Relaxed structures from a DFT study of N on O's site in amorphous InGaZnO4 (cooled at 3 K/ps)

They can include metastable forms and reference structures, such as a clean host or a free molecule. Learned potentials proposed many of the starting structures, and made any amorphous part.

A periodic cell (Ga24In24NO95Zn24, charge -1), relaxed in HSE06:
168
Lattice="12.8775 0 0 0 12.8775 0 0 0 12.8775" pbc="T T T"
O 5.307 4.445 0.39
O 5.428 1.479 0.486
O 10.679 10.736 0.497
O 11.087 7.193 0.638
O 8.402 8.932 0.59
O 10.001 1.151 0.658
O 1.252 10.168 0.757
Zn 11.769 0.663 0.93
Zn 9.226 12.177 0.943
In 3.296 4.791 1.058
O 5.899 8.544 1.085
In 3.418 11.195 1.131
O 9.688 4.481 1.241
Ga 7.617 7.296 1.205
Zn 10.291 8.901 1.188
Zn 12.415 10.788 1.349
In 2.207 8.25 1.448
O 0.646 1.371 1.483
O 5.549 11.597 1.508
O 3.565 6.704 1.744
In 8.807 2.52 1.774
In 7.059 10.207 1.782
Ga 6.05 0.479 1.867
O 1.456 4.256 1.869
Ga 10.473 5.999 1.879
O 7.812 0.669 2.234
Zn 6.081 4.699 2.221
O 9.191 7.266 2.487
O 8.773 11.062 2.545
O 6.647 6.487 2.567
O 0.727 7.515 2.6
O 3.55 9.401 2.636
O 11.862 12.318 2.631
Ga 0.947 2.723 2.703
O 7.167 3.311 2.799
O 11.573 9.469 2.771
O 2.572 12.004 2.787
In 4.988 7.794 2.89
Zn 0.615 5.634 2.963
Zn 0.873 12.778 2.963
O 4.248 4.236 3.081
O 11.57 5.423 3.204
O 5.188 1.056 3.381
Ga 4.183 2.511 3.646
O 9.831 2.615 3.726
O 2.384 2.107 3.755
Ga 12.84 8.624 3.792
O 6.689 9.071 3.756
In 10.55 10.96 3.759
O 12.453 2.739 3.939
Zn 8.124 12.596 3.86
Zn 11.175 1.169 4.17
Ga 10.896 4.114 4.316
In 8.456 7.924 4.26
In 2.909 10.713 4.323
Zn 3.493 5.338 4.622
O 1.616 5.54 4.628
O 1.06 9.866 4.641
O 6.561 11.788 4.648
In 7.897 3.315 4.68
O 9.844 12.661 4.727
O 4.698 6.936 4.809
O 0.744 0.185 4.885
O 9.232 4.884 4.905
O 9.444 9.598 4.973
Ga 6.177 10.128 5.225
Ga 2.277 1.147 5.382
O 12.472 7.822 5.416
In 5.616 0.524 5.496
O 4.384 2.269 5.529
O 7.609 1.485 5.645
O 6.323 4.505 5.648
O 4.364 9.915 5.578
O 3.47 12.579 5.563
Ga 0.988 6.68 5.857
Zn 12.794 2.7 6.04
O 11.717 4.269 6
Ga 6.027 6.296 5.971
O 7.734 7.092 5.99
O 11.765 10.689 6.136
O 11.366 1.273 6.31
Zn 3.925 8.177 6.404
Ga 0.485 9.383 6.469
Ga 5.015 3.592 6.626
O 3.773 4.902 6.602
Zn 8.895 5.486 6.638
O 2.056 8.032 6.55
Ga 10.011 10.245 6.606
In 9.348 0.831 6.678
In 12.685 12.542 6.653
O 1.503 2.001 6.818
O 6.865 9.876 6.917
O 1.473 11.081 7.175
O 5.409 7.314 7.401
O 0.667 5.811 7.476
In 3.422 11.832 7.535
O 9.451 11.794 7.489
O 5.602 12.652 7.5
Ga 11.829 5.122 7.61
Zn 7.716 8.291 7.69
O 9.552 9.009 7.842
O 10.269 6.036 7.922
O 5.784 2.764 8.027
Zn 2.498 5.069 8.018
O 9.109 2.475 8.081
O 7.734 4.979 8.161
Ga 6.193 11.005 8.206
N 0.024 8.88 8.309
O 0.178 0.142 8.713
O 3.282 0.547 8.848
Ga 7.452 3.252 8.758
Zn 1.193 7.421 8.772
O 4.477 10.481 8.76
Zn 1.69 1.649 8.866
O 11.96 3.786 8.889
In 0.524 10.825 9.085
O 3.043 6.653 9.176
In 5.293 1.091 9.265
Ga 10.286 3.178 9.315
O 2.331 3.666 9.35
Ga 8.968 6.048 9.348
In 5.199 6.749 9.347
In 11.029 8.76 9.295
Ga 9.311 11.378 9.344
O 7.518 7.333 9.444
O 7.433 11.5 9.403
O 11.421 11.037 9.643
O 9.802 0.078 10.132
O 7.112 2.014 10.141
O 9.208 4.438 10.231
O 5.284 4.849 10.247
O 0.58 6.207 10.325
In 11.838 0.589 10.393
O 10.112 7.194 10.481
O 9.441 9.882 10.535
Ga 3.713 3.901 10.582
In 0.48 4.067 10.636
O 1.863 10.575 10.586
Zn 3.788 10.949 10.577
O 0.724 1.962 10.804
O 10.582 2.326 10.927
O 5.111 12.454 10.875
O 4.458 2.282 11.02
Zn 2.548 6.581 11.11
In 8.246 8.356 11.274
O 6.483 9.509 11.276
Zn 6.81 11.402 11.265
O 4.703 7.242 11.384
O 12.3 8.981 11.379
In 8.664 1.173 11.455
Zn 11.061 10.63 11.543
In 11.989 6.852 11.693
O 2.661 4.704 11.902
Ga 1.16 9.488 11.873
O 11.893 4.753 11.984
Zn 5.907 5.754 11.976
Ga 4.362 0.754 12.089
In 9.955 4.038 12.145
O 12.47 12.607 12.186
Zn 6.204 2.923 12.263
Ga 5.16 8.782 12.272
Zn 1.224 0.844 12.39
O 7.606 6.565 12.39
O 1.759 7.808 12.352
O 3.818 9.996 12.357
O 7.894 12.389 12.432
O 8.118 2.888 12.592
O 2.888 12.862 12.742
